Relaxed structures: P63/mmc Ru(0001) on C2/c Y2SiO5(11-1)

12 cells of Ru(0001) on 1 of Y2SiO5(11-1), with [1-210] along [1-10]; the film is strained by +2.2% and −1.9% in the plane and +0.1% along its normal. The learned potential PET-MAD placed the film on the substrate, for up to three pairs of terminations. DFT then relaxed up to 6 Å on each side of the interface, with the rest of the substrate held and the rest of the film rigid, and the same atoms of each slab alone.

The interface (O80Ru72Si16Y32), relaxed in r2SCAN+rVV10:
200
Lattice="7.9476 0 0 -0.1044 9.5448 0 0 0 48" pbc="T T F"
O 3.548 8.671 6.822
O 0.922 3.661 6.994
Y 4.084 6.621 7.142
O 2.619 1.518 7.597
O 5.452 4.922 7.615
Y 1.409 8.827 7.686
Si 1.235 2.329 7.843
O 0.156 1.09 7.921
O 2.191 6.558 8.025
Y 4.394 0.55 8.399
Y 0.463 5.214 8.456
O 7.532 7.509 8.456
O 5.329 2.5 8.965
Si 5.303 4.134 9.019
O 4.872 7.447 8.971
O 1.173 2.959 9.387
Si 6.354 7.928 9.507
O 2.545 8.983 9.52
O 6.093 9.52 9.731
O 6.704 4.426 9.875
O 3.997 4.655 9.862
Y 7.222 1.972 10.282
Y 3.17 6.748 10.379
O 1.357 5.557 10.54
Si 2.288 0.057 11.004
O 6.557 7.28 10.983
Y 2.388 3.555 11.122
O 0.717 0.311 11.171
O 3.171 1.407 11.171
Y 7.481 5.396 11.79
O 2.825 8.429 11.931
O 0.404 3.325 12.055
O 6.283 1.477 12.29
O 3.729 5.921 12.453
Y 7.011 8.903 12.533
O 3.505 3.375 13.137
O 5.938 4.474 13.141
Y 4.277 1.236 13.167
O 0.182 7.056 13.248
Si 4.364 4.738 13.38
O 5.174 8.804 13.744
Y 7.342 2.803 13.935
Y 3.345 7.6 13.991
O 2.602 0.195 14.298
O 7.853 0.328 14.46
O 0.321 4.816 14.648
Si 0.208 6.441 14.755
O 4.047 5.287 14.896
O 5.449 1.877 15.014
Si 1.341 0.723 15.156
O 1.228 2.347 15.263
O 1.644 6.836 15.451
O 6.895 6.968 15.613
Y 6.048 9.109 15.919
Y 2.155 4.36 15.975
O 4.218 7.904 16.167
Si 5.132 2.426 16.531
O 1.367 0.107 16.663
Y 5.219 5.928 16.744
O 3.558 2.689 16.77
O 5.992 3.788 16.774
Y 2.381 7.805 17.378
O 5.768 1.242 17.458
O 3.214 5.686 17.621
O 1.163 3.862 17.881
O 6.556 8.306 18.044
Y 1.995 1.744 18.123
O 6.333 5.761 18.728
O 0.818 6.859 18.732
Y 7.105 3.621 18.758
O 3.01 9.441 18.838
Si 7.192 7.123 18.971
O 0.159 1.645 19.335
Y 2.222 5.189 19.526
Y 6.276 0.44 19.582
O 5.43 2.58 19.889
O 2.732 2.713 20.051
O 3.148 7.202 20.239
Si 3.036 8.826 20.346
O 6.875 7.672 20.488
O 0.329 4.262 20.605
Si 4.168 3.108 20.747
O 4.056 4.732 20.854
O 4.472 9.221 21.042
O 1.775 9.353 21.204
Y 1.032 1.949 21.51
Y 4.982 6.745 21.566
O 7.15 0.744 21.758
Si 0.012 4.811 22.122
O 4.194 2.493 22.254
Y 0.099 8.313 22.335
O 6.386 5.075 22.361
O 0.871 6.173 22.365
Y 5.313 0.645 22.969
O 0.648 3.628 23.049
O 6.041 8.072 23.212
O 3.919 6.274 23.45
O 1.578 1.124 23.626
Y 4.791 4.163 23.66
O 1.196 8.135 24.31
O 3.658 9.226 24.327
Y 1.98 6.037 24.446
O 5.726 2.265 24.479
Si 2.087 9.471 24.555
O 3.04 4.092 24.988
Y 1.278 2.784 25.146
Y 5.096 7.561 25.128
O 5.589 5.245 25.45
O 0.37 4.868 25.773
O 6.034 9.54 25.833
Si 5.964 1.611 25.946
O 1.85 0.444 26.074
O 3.171 6.864 26.252
O 7.457 2.058 26.427
Si 6.926 5.461 26.397
O 6.988 7.081 26.503
O 4.781 2.061 26.963
Y 4.039 4.246 27.09
Y -0.092 9.034 27.195
O 2.205 3.011 27.313
O 6.475 4.631 27.715
Si 3.087 7.289 27.849
Y 3.034 0.919 27.963
Y 0.226 3.19 28.197
O 4.204 8.423 28.206
O 1.678 8.024 28.257
O 3.33 5.825 28.544
O 0.751 1.03 28.585
Ru 0.599 1.009 30.613
Ru 3.188 5.739 30.635
Ru 1.774 8.158 30.592
Ru 4.485 8.258 30.569
Ru 5.865 1.056 30.693
Ru 4.533 3.346 30.712
Ru 1.903 3.416 30.747
Ru 5.871 5.749 30.675
Ru 0.511 5.77 30.701
Ru 7.096 8.155 30.679
Ru 3.266 1.094 30.77
Ru 7.129 3.412 30.792
Ru 1.9 0.18 32.72
Ru 4.561 0.189 32.724
Ru 7.205 0.192 32.726
Ru 0.559 2.578 32.746
Ru 1.85 4.989 32.739
Ru 4.501 4.972 32.734
Ru 7.156 5.005 32.743
Ru 0.495 7.371 32.725
Ru 3.149 7.361 32.661
Ru 5.788 7.368 32.685
Ru 3.205 2.595 32.81
Ru 5.841 2.576 32.797
Ru 1.824 8.172 34.843
Ru 4.458 8.166 34.84
Ru 0.573 1.008 34.859
Ru 3.215 0.999 34.864
Ru 5.873 0.999 34.871
Ru 1.865 3.412 34.874
Ru 4.519 3.423 34.886
Ru 7.174 3.405 34.87
Ru 0.523 5.798 34.868
Ru 3.17 5.805 34.852
Ru 5.809 5.801 34.865
Ru 7.113 8.175 34.853
Ru 1.9 0.2 37.014
Ru 4.549 0.2 37.014
Ru 7.198 0.2 37.014
Ru 0.549 2.586 37.014
Ru 3.199 2.586 37.014
Ru 5.848 2.586 37.014
Ru 1.848 4.973 37.014
Ru 4.497 4.973 37.014
Ru 7.146 4.973 37.014
Ru 0.497 7.359 37.014
Ru 3.146 7.359 37.014
Ru 5.796 7.359 37.014
Ru 0.572 1.008 39.164
Ru 3.221 1.008 39.164
Ru 5.87 1.008 39.164
Ru 1.87 3.394 39.164
Ru 4.519 3.394 39.164
Ru 7.169 3.394 39.164
Ru 0.519 5.78 39.164
Ru 3.169 5.78 39.164
Ru 5.818 5.78 39.164
Ru 1.818 8.166 39.164
Ru 4.467 8.166 39.164
Ru 7.116 8.166 39.164
Ru 1.9 0.187 41.218
Ru 4.549 0.187 41.218
Ru 7.198 0.187 41.218
Ru 0.549 2.573 41.218
Ru 3.198 2.573 41.218
Ru 5.847 2.573 41.218
Ru 1.848 4.959 41.218
Ru 4.497 4.959 41.218
Ru 7.146 4.959 41.218
Ru 0.497 7.345 41.218
Ru 3.146 7.345 41.218
Ru 5.795 7.345 41.218

The strained slab of P63/mmc Ru(0001) alone (Ru72), relaxed in r2SCAN+rVV10:
72
Lattice="7.9476 0 0 -0.1044 9.5448 0 0 0 24" pbc="T T F"
Ru 0.548 0.983 6.73
Ru 3.197 0.983 6.73
Ru 5.847 0.983 6.73
Ru 1.847 3.37 6.73
Ru 4.496 3.37 6.73
Ru 7.145 3.37 6.73
Ru 0.496 5.756 6.73
Ru 3.145 5.756 6.73
Ru 5.795 5.756 6.73
Ru 1.795 8.142 6.73
Ru 4.444 8.142 6.73
Ru 7.093 8.142 6.73
Ru 1.877 0.167 8.774
Ru 4.526 0.167 8.774
Ru 7.175 0.167 8.774
Ru 0.526 2.553 8.774
Ru 3.175 2.553 8.774
Ru 5.824 2.553 8.774
Ru 1.825 4.939 8.774
Ru 4.474 4.939 8.774
Ru 7.123 4.939 8.774
Ru 0.474 7.325 8.774
Ru 3.123 7.325 8.774
Ru 5.772 7.325 8.774
Ru 0.546 0.985 10.908
Ru 3.196 0.985 10.908
Ru 5.845 0.985 10.908
Ru 1.845 3.371 10.908
Ru 4.494 3.371 10.908
Ru 7.143 3.371 10.908
Ru 0.494 5.758 10.908
Ru 3.143 5.758 10.908
Ru 5.793 5.758 10.908
Ru 1.793 8.144 10.908
Ru 4.442 8.144 10.908
Ru 7.091 8.144 10.908
Ru 1.877 0.173 13.058
Ru 4.526 0.173 13.058
Ru 7.175 0.173 13.058
Ru 0.526 2.559 13.058
Ru 3.175 2.559 13.058
Ru 5.824 2.559 13.058
Ru 1.825 4.946 13.058
Ru 4.474 4.946 13.058
Ru 7.123 4.946 13.058
Ru 0.474 7.332 13.058
Ru 3.123 7.332 13.058
Ru 5.772 7.332 13.058
Ru 0.548 0.981 15.208
Ru 3.198 0.981 15.208
Ru 5.847 0.981 15.208
Ru 1.847 3.367 15.208
Ru 4.496 3.367 15.208
Ru 7.145 3.367 15.208
Ru 0.496 5.753 15.208
Ru 3.146 5.753 15.208
Ru 5.795 5.753 15.208
Ru 1.795 8.139 15.208
Ru 4.444 8.139 15.208
Ru 7.093 8.139 15.208
Ru 1.877 0.16 17.262
Ru 4.526 0.16 17.262
Ru 7.175 0.16 17.262
Ru 0.526 2.546 17.262
Ru 3.175 2.546 17.262
Ru 5.824 2.546 17.262
Ru 1.824 4.932 17.262
Ru 4.473 4.932 17.262
Ru 7.123 4.932 17.262
Ru 0.474 7.318 17.262
Ru 3.123 7.318 17.262
Ru 5.772 7.318 17.262
